Relaxed structures: I41/amd YSi2(001) on Cmcm BaPdS2(010)

7 cells of YSi2(001) on 3 of BaPdS2(010), with [1-20] along [101]; the film is strained by +4.8% and −0.6% in the plane and −3.1% along its normal. The learned potential PET-MAD placed the film on the substrate, for up to three pairs of terminations. DFT then relaxed up to 6 Å on each side of the interface, with the rest of the substrate held and the rest of the film rigid, and the same atoms of each slab alone.

The interface (30 Ba, 30 Pd, 60 S, 56 Si and 28 Y atoms), relaxed in r2SCAN+rVV10:
204
Lattice="5.6048 6.7771 0 -11.2096 6.7771 0 0 0 53.76" pbc="T T F"
Ba -4.21 3.394 7.06
Ba 1.395 3.394 7.06
Ba -4.21 10.171 7.06
S -1.403 1.616 7.393
S -7.008 5.174 7.396
S -1.403 5.174 7.396
S 4.202 5.174 7.396
S -7.008 8.393 7.393
S -1.403 8.393 7.393
Pd -0.004 0.007 8.444
Pd -8.404 6.783 8.447
Pd -5.609 6.784 8.444
Pd -2.799 6.783 8.447
Pd -0.004 6.784 8.444
Pd 2.806 6.783 8.447
S -4.205 5.168 9.515
S 1.4 5.168 9.515
S -9.808 8.397 9.514
S -4.203 8.397 9.514
S 1.401 8.397 9.514
S -4.205 11.945 9.515
Ba -1.399 3.389 10.091
Ba -7.004 10.166 10.091
Ba -1.399 10.166 10.091
Ba -9.808 6.777 12.218
Ba -4.204 6.777 12.218
Ba 1.401 6.777 12.218
S -1.401 1.78 12.794
S -7.006 4.997 12.794
S -1.401 4.997 12.794
S -7.006 8.557 12.794
S -1.401 8.557 12.794
S -7.006 11.774 12.794
Pd -5.605 3.389 13.823
Pd -2.802 3.389 13.823
Pd 0 3.389 13.823
Pd 2.802 3.389 13.823
Pd -5.605 10.166 13.823
Pd -2.802 10.166 13.823
S 1.401 1.78 14.851
S -4.204 4.997 14.851
S 1.401 4.997 14.851
S -4.204 8.557 14.851
S 1.401 8.557 14.851
S -4.204 11.774 14.851
Ba -7.006 6.777 15.427
Ba -1.401 6.777 15.427
Ba 4.204 6.777 15.427
Ba -4.204 3.389 17.551
Ba 1.401 3.389 17.551
Ba -4.204 10.166 17.551
S -1.401 1.609 18.128
S -7.006 5.168 18.128
S -1.401 5.168 18.128
S 4.204 5.168 18.128
S -7.006 8.386 18.128
S -1.401 8.386 18.128
Pd 0 0 19.156
Pd -8.407 6.777 19.156
Pd -5.605 6.777 19.156
Pd -2.802 6.777 19.156
Pd 0 6.777 19.156
Pd 2.802 6.777 19.156
S -4.204 5.168 20.184
S 1.401 5.168 20.184
S -9.808 8.386 20.184
S -4.204 8.386 20.184
S 1.401 8.386 20.184
S -4.204 11.945 20.184
Ba -1.401 3.389 20.761
Ba -7.006 10.166 20.761
Ba -1.401 10.166 20.761
Ba -9.808 6.777 22.885
Ba -4.204 6.777 22.885
Ba 1.401 6.777 22.885
S -1.401 1.78 23.461
S -7.006 4.997 23.461
S -1.401 4.997 23.461
S -7.006 8.557 23.461
S -1.401 8.557 23.461
S -7.006 11.774 23.461
Pd -5.605 3.389 24.489
Pd -2.802 3.389 24.489
Pd 0 3.389 24.489
Pd 2.802 3.389 24.489
Pd -5.605 10.166 24.489
Pd -2.802 10.166 24.489
S 1.401 1.78 25.517
S -4.204 4.997 25.517
S 1.401 4.997 25.517
S -4.204 8.557 25.517
S 1.401 8.557 25.517
S -4.204 11.774 25.517
Ba -7.006 6.777 26.094
Ba -1.401 6.777 26.094
Ba 4.204 6.777 26.094
Ba -4.105 3.387 28.17
Ba 1.421 3.394 28.205
Ba -4.146 10.212 28.191
S -1.339 8.483 28.716
S -1.34 1.682 28.775
S -1.428 5.249 28.777
S 4.259 5.189 28.775
S -6.988 8.431 28.792
S -6.866 5.222 28.875
Pd -11.161 6.812 29.812
Pd 0.037 6.846 29.781
Pd 2.856 6.819 29.795
Pd -8.325 6.801 29.905
Pd -2.752 6.926 29.876
Pd -5.515 6.915 29.968
S 1.43 5.238 30.806
S 1.495 8.421 30.862
S -4.221 11.975 30.873
S -9.806 8.338 31.01
S -4.057 8.632 30.976
S -4.077 5.45 31.232
Ba -1.323 3.58 31.305
Ba -1.054 10.131 31.272
Ba -7.069 10.155 31.322
Y -10.08 6.612 33.142
Si -3.878 8.427 33.151
Si -3.797 6.092 33.349
Si -2.964 10.627 33.941
Si 0.157 6.041 34.022
Si -7.667 7.989 34.017
Si -0.672 2.133 34.118
Si 4.194 5.18 34.071
Y 1.777 3.605 35.13
Y 2.551 7.417 35.135
Y -2.138 4.533 35.247
Y -6.263 5.583 35.154
Y -1.394 8.321 35.186
Y -5.534 9.559 35.257
Si -4.644 3.102 36.096
Si -3.831 7.036 36.099
Si 4.267 5.205 36.325
Si 0.15 5.981 36.322
Si -7.83 7.926 36.284
Si -2.976 10.866 36.262
Si -0.648 2.029 36.366
Si -2.695 2.623 37.392
Si 2.188 5.502 37.4
Si -1.898 6.499 37.394
Si -5.774 7.49 37.386
Si -9.818 8.359 37.41
Si -0.972 10.341 37.372
Si -4.943 11.476 37.406
Y -0.243 4.096 38.64
Y -4.242 5.051 38.582
Y -8.18 6.011 38.613
Y 0.558 7.949 38.605
Y -3.4 8.925 38.63
Y -7.401 9.9 38.623
Y 4.571 7.005 38.673
Si -2.62 2.635 39.686
Si 2.184 5.54 39.686
Si -1.819 6.508 39.686
Si -5.823 7.476 39.686
Si -9.826 8.444 39.686
Si -1.019 10.38 39.686
Si -5.022 11.348 39.686
Si 1.79 3.604 40.918
Si -2.213 4.572 40.918
Si -6.217 5.54 40.918
Si -10.22 6.508 40.918
Si 2.591 7.477 40.918
Si -1.412 8.445 40.918
Si -5.416 9.413 40.918
Y -0.613 2.151 41.994
Y -4.616 3.119 41.994
Y 0.188 6.024 41.994
Y -3.815 6.992 41.994
Y -7.819 7.96 41.994
Y -3.015 10.865 41.994
Y -7.018 11.833 41.994
Si 1.787 3.602 43.207
Si -2.216 4.57 43.207
Si -6.22 5.538 43.207
Si -10.223 6.506 43.207
Si 2.588 7.474 43.207
Si -1.416 8.443 43.207
Si -5.419 9.411 43.207
Si -0.216 4.09 44.369
Si -4.219 5.058 44.369
Si -8.223 6.026 44.369
Si 4.588 6.994 44.369
Si 0.585 7.962 44.369
Si -3.419 8.93 44.369
Si -7.422 9.899 44.369
Y 1.38 1.668 45.597
Y -2.623 2.636 45.597
Y 2.181 5.54 45.597
Y -1.822 6.508 45.597
Y -5.826 7.477 45.597
Y -1.022 10.381 45.597
Y -5.025 11.349 45.597
Si -0.225 4.089 46.65
Si -4.228 5.057 46.65
Si -8.231 6.025 46.65
Si 4.58 6.993 46.65
Si 0.576 7.961 46.65
Si -3.427 8.929 46.65
Si -7.431 9.898 46.65

The strained slab of I41/amd YSi2(001) alone (56 Si and 28 Y atoms), relaxed in r2SCAN+rVV10:
84
Lattice="5.6048 6.7771 0 -11.2096 6.7771 0 0 0 25.92" pbc="T T F"
Si -0.515 2.279 6.665
Si -4.518 3.247 6.665
Si 0.286 6.152 6.665
Si -3.717 7.12 6.665
Si -7.721 8.088 6.665
Si -2.917 10.992 6.665
Si -6.92 11.96 6.665
Y 1.887 3.731 7.738
Y -2.116 4.699 7.738
Y -6.12 5.668 7.738
Y -10.123 6.636 7.738
Y 2.688 7.604 7.738
Y -1.315 8.572 7.738
Y -5.319 9.54 7.738
Si -0.514 2.279 8.927
Si -4.518 3.247 8.927
Si 0.286 6.152 8.927
Si -3.717 7.12 8.927
Si -7.721 8.088 8.927
Si -2.917 10.992 8.927
Si -6.92 11.961 8.927
Si -2.516 2.763 10.063
Si 2.288 5.667 10.063
Si -1.716 6.635 10.063
Si -5.719 7.604 10.063
Si -9.722 8.572 10.063
Si -0.915 10.508 10.063
Si -4.918 11.476 10.063
Y -0.114 4.215 11.293
Y -4.118 5.183 11.293
Y -8.121 6.151 11.293
Y 4.69 7.12 11.293
Y 0.686 8.088 11.293
Y -3.317 9.056 11.293
Y -7.32 10.024 11.293
Si 1.485 1.795 12.343
Si -2.518 2.763 12.343
Si 2.286 5.668 12.343
Si -1.718 6.636 12.343
Si -5.721 7.604 12.343
Si -0.917 10.509 12.343
Si -4.92 11.477 12.343
Si 1.892 3.732 13.575
Si -2.111 4.7 13.575
Si -6.115 5.669 13.575
Si -10.118 6.637 13.575
Si 2.693 7.605 13.575
Si -1.311 8.573 13.575
Si -5.314 9.541 13.575
Y -0.511 2.28 14.651
Y -4.514 3.248 14.651
Y 0.29 6.152 14.651
Y -3.714 7.12 14.651
Y -7.717 8.088 14.651
Y -2.913 10.993 14.651
Y -6.916 11.961 14.651
Si 1.889 3.73 15.864
Si -2.115 4.698 15.864
Si -6.118 5.666 15.864
Si -10.121 6.635 15.864
Si 2.689 7.603 15.864
Si -1.314 8.571 15.864
Si -5.317 9.539 15.864
Si -0.114 4.218 17.026
Si -4.117 5.186 17.026
Si -8.121 6.154 17.026
Si 4.69 7.122 17.026
Si 0.687 8.09 17.026
Si -3.317 9.059 17.026
Si -7.32 10.027 17.026
Y 1.482 1.796 18.255
Y -2.521 2.764 18.255
Y 2.283 5.669 18.255
Y -1.72 6.637 18.255
Y -5.724 7.605 18.255
Y -0.92 10.509 18.255
Y -4.923 11.478 18.255
Si -0.123 4.217 19.307
Si -4.126 5.185 19.307
Si -8.129 6.153 19.307
Si 4.681 7.121 19.307
Si 0.678 8.089 19.307
Si -3.325 9.058 19.307
Si -7.329 10.026 19.307
